Relaxed crystal structures

CsSO3 (P63mc), relaxed in PBE:
{"group": "P6_3mc", "cell": {"a": 6.418, "c": 12.658}, "sites": [["Cs", "2a", 0, 0, 0], ["Cs", "2b", "1/3", "2/3", 0.2391], ["S", "2b", "1/3", "2/3", 0.7093], ["S", "2b", "1/3", "2/3", 0.8838], ["O", "6c", 0.2045, 0.7955, 0.6808], ["O", "6c", 0.4618, 0.5382, 0.9139]]}

Cs2TeO3 (P-3m1), relaxed in PBE:
{"group": "P-3m1", "cell": {"a": 6.956, "c": 8.121}, "sites": [["Cs", "1a", 0, 0, 0], ["Cs", "1b", 0, 0, 0.5], ["Cs", "2d", "1/3", "2/3", 0.6399], ["Te", "2d", "1/3", "2/3", 0.169], ["O", "6i", 0.1935, 0.8065, 0.272]]}

Cs2SO4 (C2/m), relaxed in PBE:
{"group": "C2/m", "cell": {"a": 11.617, "b": 6.306, "c": 10.36, "beta": 107.52}, "sites": [["Cs", "4i", 0.624, 0, 0.3747], ["Cs", "4i", 0.8828, 0, 0.1339], ["S", "4i", 0.2209, 0, 0.2446], ["O", "4i", 0.3558, 0, 0.3043], ["O", "4i", 0.1631, 0, 0.3568], ["O", "8j", 0.181, 0.1943, 0.1589]]}

K2SO4 (C2/m), no spin, relaxed in PBE:
{"group": "C2/m", "cell": {"a": 11.872, "b": 5.855, "c": 7.441, "beta": 115.22}, "sites": [["K", "4i", 0.5275, 0, 0.2495], ["K", "4i", 0.8462, 0, 0.2459], ["S", "4i", 0.1826, 0, 0.2269], ["O", "4i", 0.3214, 0, 0.3523], ["O", "4i", 0.1136, 0, 0.3555], ["O", "8j", 0.149, 0.2097, 0.0989]]}

Cs6Mo2O9 (Fm-3m), no spin, relaxed in PBE:
{"group": "Fm-3m", "cell": {"a": 12.823}, "sites": [["O", "4a", 0, 0, 0], ["Cs", "24e", 0.2192, 0, 0], ["Mo", "8c", 0.25, 0.25, 0.25], ["O", "32f", 0.1697, 0.1697, 0.1697]]}

CsAlO2 (Fd-3m), no spin, relaxed in PBE:
{"group": "Fd-3m", "origin": 2, "cell": {"a": 8.206}, "sites": [["Cs", "8a", 0.125, 0.125, 0.125], ["Al", "8b", 0.375, 0.375, 0.375], ["O", "16d", 0.5, 0.5, 0.5]]}
